Relaxed structures: R32 Ni3Se2(11-20) on R-3m ScAlCO(01-12)

4 cells of Ni3Se2(11-20) on 3 of ScAlCO(01-12), with [1-10-4] along [2-1-10]; the film is strained by +5.0% and −3.6% in the plane and −1.1% along its normal. The learned potential PET-MAD placed the film on the substrate, for up to three pairs of terminations. DFT then relaxed up to 6 Å on each side of the interface, with the rest of the substrate held and the rest of the film rigid, and the same atoms of each slab alone.

The interface (48 Al, 48 C, 48 Ni, 48 O, 48 Sc and 32 Se atoms), relaxed in r2SCAN+rVV10:
272
Lattice="-9.8054 0 0 -3.2685 -10.1924 0 0 0 46.08" pbc="T T F"
Al -9.805 -1.103 6.693
Al -6.537 -1.103 6.693
Al -3.268 -1.103 6.693
O -9.806 -2.882 6.785
O -6.537 -2.882 6.785
O -3.269 -2.882 6.785
C -8.171 -0.227 7.145
C -4.903 -0.227 7.145
C -1.635 -0.227 7.145
Sc -9.807 -8.669 7.821
Sc -6.538 -8.669 7.821
Sc -3.27 -8.669 7.821
Sc -8.172 -3.59 7.834
Sc -4.903 -3.59 7.834
Sc -1.635 -3.59 7.834
C -11.44 -7.254 8.472
C -8.172 -7.254 8.472
C -4.903 -7.254 8.472
O -9.805 -4.491 8.915
O -6.537 -4.491 8.915
O -3.268 -4.491 8.915
Al -9.806 -6.307 9.21
Al -6.538 -6.307 9.21
Al -3.27 -6.307 9.21
Al -8.171 -0.523 9.174
Al -4.902 -0.523 9.174
Al -1.634 -0.523 9.174
O -8.172 -2.354 9.488
O -4.904 -2.354 9.488
O -1.635 -2.354 9.488
C -9.804 -9.849 9.913
C -6.536 -9.849 9.913
C -3.268 -9.849 9.913
Sc -11.44 -8.209 10.598
Sc -8.171 -8.209 10.598
Sc -4.902 -8.209 10.598
Sc -9.806 -3.212 10.609
Sc -6.537 -3.212 10.609
Sc -3.269 -3.212 10.609
C -9.805 -6.608 11.242
C -6.537 -6.608 11.242
C -3.268 -6.608 11.242
O -8.171 -3.948 11.711
O -4.902 -3.948 11.711
O -1.634 -3.948 11.711
Al -9.805 -0.012 11.913
Al -6.537 -0.012 11.913
Al -3.268 -0.012 11.913
Al -11.44 -5.753 12.034
Al -8.171 -5.753 12.034
Al -4.903 -5.753 12.034
O -9.805 -1.812 12.252
O -6.537 -1.812 12.252
O -3.268 -1.812 12.252
C -11.44 -9.329 12.708
C -8.171 -9.329 12.708
C -4.903 -9.329 12.708
Sc -9.805 -7.716 13.364
Sc -6.537 -7.716 13.364
Sc -3.268 -7.716 13.364
Sc -8.171 -2.62 13.364
Sc -4.903 -2.62 13.364
Sc -1.634 -2.62 13.364
C -11.44 -6.104 14.021
C -8.171 -6.104 14.021
C -4.903 -6.104 14.021
O -9.805 -3.428 14.477
O -6.537 -3.428 14.477
O -3.268 -3.428 14.477
Al -11.44 -9.68 14.694
Al -8.171 -9.68 14.694
Al -4.903 -9.68 14.694
Al -9.805 -5.229 14.816
Al -6.537 -5.229 14.816
Al -3.268 -5.229 14.816
O -8.171 -1.288 15.034
O -4.903 -1.288 15.034
O -1.634 -1.288 15.034
C -9.805 -8.805 15.49
C -6.537 -8.805 15.49
C -3.268 -8.805 15.49
Sc -11.44 -7.192 16.146
Sc -8.171 -7.192 16.146
Sc -4.903 -7.192 16.146
Sc -9.805 -2.096 16.146
Sc -6.537 -2.096 16.146
Sc -3.268 -2.096 16.146
C -9.805 -5.58 16.802
C -6.537 -5.58 16.802
C -3.268 -5.58 16.802
O -8.171 -2.904 17.258
O -4.903 -2.904 17.258
O -1.634 -2.904 17.258
Al -9.805 -9.156 17.476
Al -6.537 -9.156 17.476
Al -3.268 -9.156 17.476
Al -8.171 -4.705 17.598
Al -4.903 -4.705 17.598
Al -1.634 -4.705 17.598
O -9.805 -0.764 17.815
O -6.537 -0.764 17.815
O -3.268 -0.764 17.815
C -11.44 -8.281 18.271
C -8.171 -8.281 18.271
C -4.903 -8.281 18.271
Sc -9.805 -6.668 18.928
Sc -6.537 -6.668 18.928
Sc -3.268 -6.668 18.928
Sc -8.171 -1.572 18.928
Sc -4.903 -1.572 18.928
Sc -1.634 -1.572 18.928
C -8.171 -5.056 19.584
C -4.903 -5.056 19.584
C -1.634 -5.056 19.584
O -9.805 -2.38 20.04
O -6.537 -2.38 20.04
O -3.268 -2.38 20.04
Al -11.44 -8.632 20.258
Al -8.171 -8.632 20.258
Al -4.903 -8.632 20.258
Al -9.805 -4.181 20.379
Al -6.537 -4.181 20.379
Al -3.268 -4.181 20.379
O -8.171 -0.24 20.597
O -4.903 -0.24 20.597
O -1.634 -0.24 20.597
C -9.805 -7.757 21.053
C -6.537 -7.757 21.053
C -3.268 -7.757 21.053
Sc -11.44 -6.144 21.709
Sc -8.171 -6.144 21.709
Sc -4.903 -6.144 21.709
Sc -9.805 -1.048 21.709
Sc -6.537 -1.048 21.709
Sc -3.268 -1.048 21.709
C -9.805 -4.532 22.366
C -6.537 -4.532 22.366
C -3.268 -4.532 22.366
O -8.171 -1.856 22.822
O -4.903 -1.856 22.822
O -1.634 -1.856 22.822
Al -9.8 -8.11 23.038
Al -6.537 -8.109 23.04
Al -3.269 -8.111 23.035
Al -4.906 -3.655 23.146
Al -1.636 -3.656 23.149
Al -8.173 -3.655 23.154
O -9.798 -9.904 23.352
O -6.531 -9.907 23.357
O -3.273 -9.905 23.353
C -11.43 -7.198 23.815
C -8.168 -7.188 23.833
C -4.907 -7.19 23.809
Sc -9.802 -5.619 24.477
Sc -6.543 -5.619 24.479
Sc -3.266 -5.636 24.469
Sc -8.186 -0.527 24.488
Sc -4.881 -0.54 24.49
Sc -1.629 -0.547 24.518
C -4.929 -4.01 25.135
C -1.642 -4.031 25.142
C -8.189 -4.026 25.166
O -6.537 -1.317 25.546
O -9.801 -1.319 25.584
O -3.258 -1.329 25.591
Al -11.427 -7.566 25.805
Al -8.171 -7.55 25.835
Al -4.901 -7.548 25.798
Al -3.289 -3.133 25.849
Al -9.824 -3.115 25.89
Al -6.566 -3.106 25.885
O -11.45 -9.339 26.016
O -8.127 -9.331 26.01
O -4.893 -9.323 26.022
C -3.262 -6.66 26.559
C -9.801 -6.701 26.687
C -6.526 -6.675 26.665
Sc -9.784 -10.045 27.18
Sc -4.91 -5.086 27.247
Sc -6.51 -9.895 27.297
Sc -3.263 -9.913 27.309
Sc -11.451 -5.148 27.268
Sc -8.172 -5.119 27.344
C -3.329 -3.509 27.848
C -9.864 -3.471 27.867
C -6.6 -3.424 27.852
O -4.822 -0.776 28.063
O -8.173 -0.734 28.133
O -1.629 -0.749 28.079
Ni -9.7 -7.677 28.333
Ni -3.373 -7.35 28.314
Al -1.717 -2.489 28.279
Al -4.912 -2.511 28.398
Ni -6.137 -7.233 28.465
Al -8.264 -2.49 28.513
Ni -10.989 -9.578 29.538
Ni -8.381 -9.792 29.631
Ni -3.277 -4.643 29.566
Ni -10.373 -3.97 29.753
Ni -6.509 -3.542 29.873
Se -6.153 -8.844 30.13
Se -5.4 -5.536 30.127
Ni -1.699 -0.597 30.283
Ni -3.677 -8.718 30.422
Se -2.603 -6.708 30.379
Se -8.426 -5.047 30.397
Se -9.559 -8.149 30.6
Se -2.413 -2.793 30.776
Se -5.786 -1.552 30.824
Se -9.253 -0.608 30.817
Ni -8.618 -2.841 31.033
Ni -10.405 -5.999 31.123
Ni -7.567 -8.681 31.923
Ni -4.175 -6.12 31.96
Ni -10.692 -3.621 32.239
Ni -7.523 -1.056 32.31
Ni -6.236 -4.805 32.55
Ni -5.46 -10.003 32.675
Ni -8.693 -4.95 32.719
Ni -12.002 -7.411 32.785
Ni -12.84 -9.855 32.862
Ni -9.534 -7.475 32.892
Ni -5.428 -2.331 32.93
Ni -2.996 -2.251 32.934
Se -4.332 -8.004 33.509
Se -7.371 -6.81 33.475
Se -4.163 -4.244 33.522
Se -4.27 -0.328 33.542
Se -10.683 -9.33 33.611
Se -10.842 -5.527 33.596
Se -7.588 -3.043 33.576
Se -0.86 -1.66 33.618
Ni -12.389 -8.673 35.052
Ni -9.121 -6.125 35.052
Ni -5.852 -3.577 35.052
Ni -2.584 -1.029 35.052
Ni -10.35 -9.982 35.778
Ni -7.891 -9.913 35.776
Ni -7.082 -7.434 35.778
Ni -4.622 -7.365 35.776
Ni -3.813 -4.886 35.778
Ni -11.159 -4.817 35.776
Ni -10.35 -2.338 35.778
Ni -7.891 -2.268 35.776
Se -5.776 -9.305 36.487
Se -9.198 -8.043 36.487
Se -2.508 -6.757 36.487
Se -5.929 -5.495 36.487
Se -9.045 -4.209 36.487
Se -2.661 -2.947 36.487
Se -5.776 -1.661 36.487
Se -9.198 -0.399 36.487
Ni -7.49 -8.673 37.99
Ni -4.222 -6.125 37.99
Ni -10.758 -3.577 37.99
Ni -7.49 -1.029 37.99
Ni -5.448 -9.994 38.708
Ni -12.802 -9.905 38.709
Ni -11.985 -7.446 38.708
Ni -9.533 -7.357 38.709
Ni -8.716 -4.898 38.708
Ni -6.265 -4.809 38.709
Ni -5.448 -2.35 38.708
Ni -2.996 -2.261 38.709
Se -10.708 -9.284 39.446
Se -4.274 -8.067 39.446
Se -7.439 -6.735 39.446
Se -10.811 -5.519 39.446
Se -4.171 -4.187 39.446
Se -7.543 -2.971 39.446
Se -0.902 -1.639 39.446
Se -4.274 -0.422 39.446

The strained slab of R32 Ni3Se2(11-20) alone (48 Ni and 32 Se atoms), relaxed in r2SCAN+rVV10:
80
Lattice="-9.8054 0 0 -3.2685 -10.1924 0 0 0 24" pbc="T T F"
Se -8.802 -4.913 7.21
Se -9.259 -1.093 7.23
Se -2.68 -2.453 7.401
Se -8.787 -9.108 7.621
Ni -10.295 -3.248 7.601
Se -5.248 -5.234 7.81
Se -2.636 -6.85 8.029
Ni -3.146 -9.204 8.196
Se -5.513 -9.067 8.167
Ni -8.509 -6.91 8.23
Se -5.944 -1.914 8.197
Ni -7.032 -3.934 8.336
Ni -3.873 -0.64 8.326
Ni -10.658 -8.159 8.449
Ni -7.546 -0.332 8.524
Ni -10.6 -5.578 8.59
Ni -3.067 -4.332 8.556
Ni -1.227 -1.151 8.705
Ni -6.252 -6.948 8.948
Ni -8.682 -2.404 9.169
Ni -7.704 -8.75 9.718
Ni -4.142 -6.109 9.743
Ni -10.823 -3.508 9.908
Ni -8.708 -4.866 10.035
Ni -3.062 -2.241 10.273
Ni -5.517 -9.875 10.409
Ni -12.004 -7.408 10.37
Ni -9.533 -7.195 10.416
Ni -6.229 -4.925 10.449
Ni -5.523 -2.414 10.422
Ni -12.806 -9.903 10.477
Ni -7.498 -1.025 10.877
Se -4.304 -7.983 11.213
Se -7.393 -6.858 11.152
Se -10.836 -5.418 11.192
Se -4.103 -4.17 11.16
Se -0.889 -1.586 11.207
Se -4.38 -0.436 11.175
Se -10.632 -9.05 11.265
Se -7.654 -3.218 11.255
Ni -12.396 -8.647 12.68
Ni -9.127 -6.099 12.68
Ni -5.859 -3.551 12.68
Ni -2.59 -1.003 12.68
Ni -10.357 -9.956 13.406
Ni -7.897 -9.886 13.405
Ni -7.088 -7.408 13.406
Ni -4.629 -7.338 13.405
Ni -3.82 -4.86 13.406
Ni -11.165 -4.79 13.405
Ni -10.357 -2.312 13.406
Ni -7.897 -2.242 13.405
Se -5.783 -9.279 14.115
Se -9.204 -8.017 14.115
Se -2.514 -6.731 14.115
Se -5.936 -5.469 14.115
Se -9.051 -4.183 14.115
Se -2.667 -2.921 14.115
Se -5.783 -1.635 14.115
Se -9.204 -0.373 14.115
Ni -7.496 -8.647 15.618
Ni -4.228 -6.099 15.618
Ni -10.765 -3.55 15.618
Ni -7.496 -1.002 15.618
Ni -5.454 -9.968 16.336
Ni -12.808 -9.879 16.337
Ni -11.991 -7.42 16.336
Ni -9.539 -7.331 16.337
Ni -8.723 -4.872 16.336
Ni -6.271 -4.783 16.337
Ni -5.454 -2.324 16.336
Ni -3.002 -2.235 16.337
Se -10.714 -9.257 17.075
Se -4.281 -8.041 17.075
Se -7.446 -6.709 17.075
Se -10.818 -5.492 17.075
Se -4.177 -4.161 17.075
Se -7.549 -2.944 17.075
Se -0.909 -1.613 17.075
Se -4.281 -0.396 17.075

The interface (48 Al, 48 C, 48 Ni, 48 O, 48 Sc and 32 Se atoms), relaxed in r2SCAN+rVV10:
272
Lattice="-9.8054 0 0 -3.2685 -10.1924 0 0 0 48" pbc="T T F"
Al -9.805 -1.103 7.058
Al -6.537 -1.103 7.058
Al -3.268 -1.103 7.058
O -9.806 -2.882 7.151
O -6.537 -2.882 7.151
O -3.269 -2.882 7.151
C -8.171 -0.227 7.51
C -4.903 -0.227 7.51
C -1.635 -0.227 7.51
Sc -9.807 -8.669 8.186
Sc -6.538 -8.669 8.186
Sc -3.27 -8.669 8.186
Sc -8.172 -3.59 8.199
Sc -4.903 -3.59 8.199
Sc -1.635 -3.59 8.199
C -11.44 -7.254 8.837
C -8.172 -7.254 8.837
C -4.903 -7.254 8.837
O -9.805 -4.491 9.28
O -6.537 -4.491 9.28
O -3.268 -4.491 9.28
Al -8.171 -0.523 9.539
Al -4.902 -0.523 9.539
Al -1.634 -0.523 9.539
Al -9.806 -6.307 9.575
Al -6.538 -6.307 9.575
Al -3.27 -6.307 9.575
O -8.172 -2.354 9.854
O -4.904 -2.354 9.854
O -1.635 -2.354 9.854
C -9.804 -9.849 10.278
C -6.536 -9.849 10.278
C -3.268 -9.849 10.278
Sc -11.44 -8.209 10.964
Sc -8.171 -8.209 10.964
Sc -4.902 -8.209 10.964
Sc -9.806 -3.212 10.974
Sc -6.537 -3.212 10.974
Sc -3.269 -3.212 10.974
C -9.805 -6.608 11.607
C -6.537 -6.608 11.607
C -3.268 -6.608 11.607
O -8.171 -3.948 12.076
O -4.902 -3.948 12.076
O -1.634 -3.948 12.076
Al -9.805 -0.012 12.278
Al -6.537 -0.012 12.278
Al -3.268 -0.012 12.278
Al -11.44 -5.753 12.399
Al -8.171 -5.753 12.399
Al -4.903 -5.753 12.399
O -9.805 -1.812 12.617
O -6.537 -1.812 12.617
O -3.268 -1.812 12.617
C -11.44 -9.329 13.073
C -8.171 -9.329 13.073
C -4.903 -9.329 13.073
Sc -9.805 -7.716 13.729
Sc -6.537 -7.716 13.729
Sc -3.268 -7.716 13.729
Sc -8.171 -2.62 13.729
Sc -4.903 -2.62 13.729
Sc -1.634 -2.62 13.729
C -11.44 -6.104 14.386
C -8.171 -6.104 14.386
C -4.903 -6.104 14.386
O -9.805 -3.428 14.842
O -6.537 -3.428 14.842
O -3.268 -3.428 14.842
Al -11.44 -9.68 15.06
Al -8.171 -9.68 15.06
Al -4.903 -9.68 15.06
Al -9.805 -5.229 15.181
Al -6.537 -5.229 15.181
Al -3.268 -5.229 15.181
O -8.171 -1.288 15.399
O -4.903 -1.288 15.399
O -1.634 -1.288 15.399
C -9.805 -8.805 15.855
C -6.537 -8.805 15.855
C -3.268 -8.805 15.855
Sc -11.44 -7.192 16.511
Sc -8.171 -7.192 16.511
Sc -4.903 -7.192 16.511
Sc -9.805 -2.096 16.511
Sc -6.537 -2.096 16.511
Sc -3.268 -2.096 16.511
C -9.805 -5.58 17.168
C -6.537 -5.58 17.168
C -3.268 -5.58 17.168
O -8.171 -2.904 17.623
O -4.903 -2.904 17.623
O -1.634 -2.904 17.623
Al -9.805 -9.156 17.841
Al -6.537 -9.156 17.841
Al -3.268 -9.156 17.841
Al -8.171 -4.705 17.963
Al -4.903 -4.705 17.963
Al -1.634 -4.705 17.963
O -9.805 -0.764 18.18
O -6.537 -0.764 18.18
O -3.268 -0.764 18.18
C -11.44 -8.281 18.636
C -8.171 -8.281 18.636
C -4.903 -8.281 18.636
Sc -9.805 -6.668 19.293
Sc -6.537 -6.668 19.293
Sc -3.268 -6.668 19.293
Sc -8.171 -1.572 19.293
Sc -4.903 -1.572 19.293
Sc -1.634 -1.572 19.293
C -8.171 -5.056 19.949
C -4.903 -5.056 19.949
C -1.634 -5.056 19.949
O -9.805 -2.38 20.405
O -6.537 -2.38 20.405
O -3.268 -2.38 20.405
Al -11.44 -8.632 20.623
Al -8.171 -8.632 20.623
Al -4.903 -8.632 20.623
Al -9.805 -4.181 20.744
Al -6.537 -4.181 20.744
Al -3.268 -4.181 20.744
O -8.171 -0.24 20.962
O -4.903 -0.24 20.962
O -1.634 -0.24 20.962
C -9.805 -7.757 21.418
C -6.537 -7.757 21.418
C -3.268 -7.757 21.418
Sc -11.44 -6.144 22.074
Sc -8.171 -6.144 22.074
Sc -4.903 -6.144 22.074
Sc -9.805 -1.048 22.074
Sc -6.537 -1.048 22.074
Sc -3.268 -1.048 22.074
C -9.805 -4.532 22.731
C -6.537 -4.532 22.731
C -3.268 -4.532 22.731
O -8.171 -1.856 23.187
O -4.903 -1.856 23.187
O -1.634 -1.856 23.187
Al -9.811 -8.114 23.405
Al -6.537 -8.106 23.407
Al -3.262 -8.109 23.406
Al -8.174 -3.656 23.513
Al -4.904 -3.655 23.52
Al -1.639 -3.654 23.516
O -9.803 -9.912 23.728
O -6.537 -9.903 23.722
O -3.258 -9.907 23.723
C -11.442 -7.188 24.191
C -8.182 -7.193 24.173
C -4.892 -7.199 24.19
Sc -9.811 -5.637 24.835
Sc -6.533 -5.611 24.836
Sc -3.273 -5.633 24.849
Sc -8.176 -0.566 24.869
Sc -4.893 -0.534 24.856
Sc -1.62 -0.506 24.869
C -8.183 -4.013 25.497
C -4.912 -4.02 25.524
C -1.654 -4.031 25.507
O -6.522 -1.335 25.944
O -3.243 -1.314 25.948
O -9.82 -1.328 25.95
Al -11.435 -7.566 26.201
Al -8.136 -7.551 26.166
Al -4.934 -7.552 26.197
Al -9.816 -3.133 26.23
Al -6.551 -3.145 26.271
Al -3.295 -3.122 26.251
O -11.42 -9.345 26.361
O -8.144 -9.321 26.394
O -4.898 -9.326 26.425
C -6.538 -6.627 26.931
C -9.803 -6.724 27.026
C -3.27 -6.743 27.092
Sc -9.784 -10.069 27.569
Sc -6.54 -10.044 27.606
Sc -8.174 -5.18 27.597
Sc -1.68 -5.078 27.62
Sc -3.211 -9.98 27.651
Sc -4.969 -5.205 27.713
C -9.83 -3.489 28.222
C -3.278 -3.495 28.216
C -6.56 -3.532 28.283
O -4.882 -0.852 28.281
O -8.111 -0.814 28.325
O -1.601 -0.746 28.447
Al -8.185 -2.504 28.733
Al -1.617 -2.502 28.743
Al -4.93 -2.527 28.822
Ni -2.844 -7.426 28.896
Ni -10.073 -6.963 28.952
Ni -9.779 -4.6 29.926
Ni -7.221 -4.516 29.991
Ni -4.894 -9.765 30.16
Ni -3.13 -3.875 30.176
Se -12.346 -9.249 30.493
Se -1.93 -5.801 30.483
Se -5.226 -7.585 30.591
Se -8.373 -6.54 30.573
Ni -7.227 -8.627 30.84
Se -5.233 -4.413 31.005
Se -5.574 -0.061 30.977
Se -8.677 -2.858 31.063
Se -2.284 -1.763 31.087
Ni -4.717 -2.216 31.221
Ni -10.128 -5.905 32.1
Ni -3.785 -8.396 32.203
Ni -6.816 -3.237 32.372
Ni -3.642 -0.449 32.412
Ni -2.422 -4.566 32.85
Ni -11.482 -9.648 32.907
Ni -8.14 -7.128 32.951
Ni -5.685 -7.009 32.984
Ni -9.017 -9.529 33.112
Ni -8.982 -1.982 33.143
Ni -4.856 -4.568 33.203
Ni -1.614 -2.079 33.2
Se -10.312 -7.693 33.717
Se -3.569 -6.495 33.746
Se -6.815 -8.875 33.839
Se -7.042 -5.184 33.798
Se -10.181 -4.009 33.778
Se -6.878 -1.314 33.811
Se -0.479 -0.075 33.787
Se -3.781 -2.576 33.854
Ni -8.596 -8.366 35.287
Ni -5.328 -5.818 35.287
Ni -2.059 -3.27 35.287
Ni -8.596 -0.722 35.287
Ni -6.557 -9.674 36.023
Ni -4.095 -9.608 36.023
Ni -10.632 -7.06 36.023
Ni -3.288 -7.126 36.023
Ni -9.825 -4.578 36.023
Ni -7.364 -4.512 36.023
Ni -6.557 -2.03 36.023
Ni -4.095 -1.964 36.023
Se -11.78 -9.002 36.725
Se -5.408 -7.734 36.724
Se -8.512 -6.454 36.725
Se -2.14 -5.186 36.724
Se -5.244 -3.906 36.725
Se -8.677 -2.638 36.724
Se -1.975 -1.358 36.725
Se -5.408 -0.089 36.724
Ni -3.693 -8.368 38.249
Ni -10.23 -5.82 38.249
Ni -6.961 -3.272 38.249
Ni -3.693 -0.723 38.249
Ni -11.459 -9.673 38.922
Ni -8.997 -9.612 38.919
Ni -8.19 -7.125 38.922
Ni -5.729 -7.064 38.919
Ni -4.922 -4.577 38.922
Ni -2.46 -4.516 38.919
Ni -8.997 -1.968 38.919
Ni -1.653 -2.029 38.922
Se -6.872 -8.99 39.695
Se -10.315 -7.75 39.697
Se -3.604 -6.442 39.695
Se -7.047 -5.202 39.697
Se -10.141 -3.894 39.695
Se -3.778 -2.654 39.697
Se -6.872 -1.346 39.695
Se -0.51 -0.105 39.697
Ni -8.592 -8.372 40.981
Ni -5.323 -5.824 40.981
Ni -2.055 -3.276 40.981
Ni -8.592 -0.728 40.981

The strained slab of R32 Ni3Se2(11-20) alone (48 Ni and 32 Se atoms), relaxed in r2SCAN+rVV10:
80
Lattice="-9.8054 0 0 -3.2685 -10.1924 0 0 0 24" pbc="T T F"
Se -2.156 -5.025 6.695
Se -1.98 -1.471 6.699
Se -8.497 -10.061 6.87
Ni -4.697 -9.474 6.95
Ni -2.706 -7.214 6.947
Se -8.71 -6.626 6.869
Se -12.124 -9.458 7.002
Se -5.085 -7.23 7.002
Se -5.431 -3.677 7.068
Se -8.51 -2.817 7.07
Ni -10.085 -8.404 7.423
Ni -7.123 -8.284 7.426
Ni -10.64 -3.324 7.52
Ni -3.301 -3.175 7.521
Ni -10.688 -6.162 8.275
Ni -8.754 -4.792 8.335
Ni -5.187 -1.703 8.333
Ni -3.251 -0.332 8.28
Ni -6.97 -3.247 8.721
Ni -3.7 -8.342 8.793
Ni -11.46 -9.714 9.257
Ni -8.904 -9.591 9.265
Ni -8.302 -7.094 9.266
Ni -5.746 -6.97 9.258
Ni -4.909 -4.537 9.27
Ni -9.028 -1.955 9.271
Ni -2.427 -4.527 9.353
Ni -1.704 -1.967 9.353
Se -6.831 -8.905 10.09
Se -10.375 -7.78 10.089
Se -3.6 -6.399 10.118
Se -7.063 -5.181 10.072
Se -10.161 -3.919 10.104
Se -3.776 -2.572 10.103
Se -6.874 -1.312 10.072
Se -0.532 -0.094 10.118
Ni -8.603 -8.342 11.578
Ni -5.335 -5.794 11.578
Ni -2.066 -3.246 11.578
Ni -8.603 -0.698 11.578
Ni -6.564 -9.65 12.314
Ni -4.102 -9.584 12.314
Ni -3.295 -7.102 12.314
Ni -10.639 -7.036 12.314
Ni -9.832 -4.554 12.314
Ni -7.37 -4.487 12.314
Ni -6.564 -2.006 12.314
Ni -4.102 -1.939 12.314
Se -11.787 -8.978 13.016
Se -5.415 -7.71 13.015
Se -8.519 -6.43 13.016
Se -2.147 -5.162 13.015
Se -5.25 -3.882 13.016
Se -8.684 -2.613 13.015
Se -1.982 -1.334 13.016
Se -5.415 -0.065 13.015
Ni -3.7 -8.344 14.54
Ni -10.237 -5.795 14.54
Ni -6.968 -3.247 14.54
Ni -3.7 -0.699 14.54
Ni -11.465 -9.649 15.213
Ni -9.004 -9.588 15.21
Ni -8.197 -7.101 15.213
Ni -5.735 -7.04 15.21
Ni -4.928 -4.553 15.213
Ni -2.467 -4.492 15.21
Ni -1.66 -2.005 15.213
Ni -9.004 -1.943 15.21
Se -6.879 -8.966 15.986
Se -10.322 -7.726 15.988
Se -3.611 -6.418 15.986
Se -7.053 -5.177 15.988
Se -10.148 -3.87 15.986
Se -3.785 -2.629 15.988
Se -6.879 -1.322 15.986
Se -0.516 -0.081 15.988
Ni -8.598 -8.348 17.272
Ni -5.33 -5.8 17.272
Ni -2.061 -3.252 17.272
Ni -8.598 -0.703 17.272
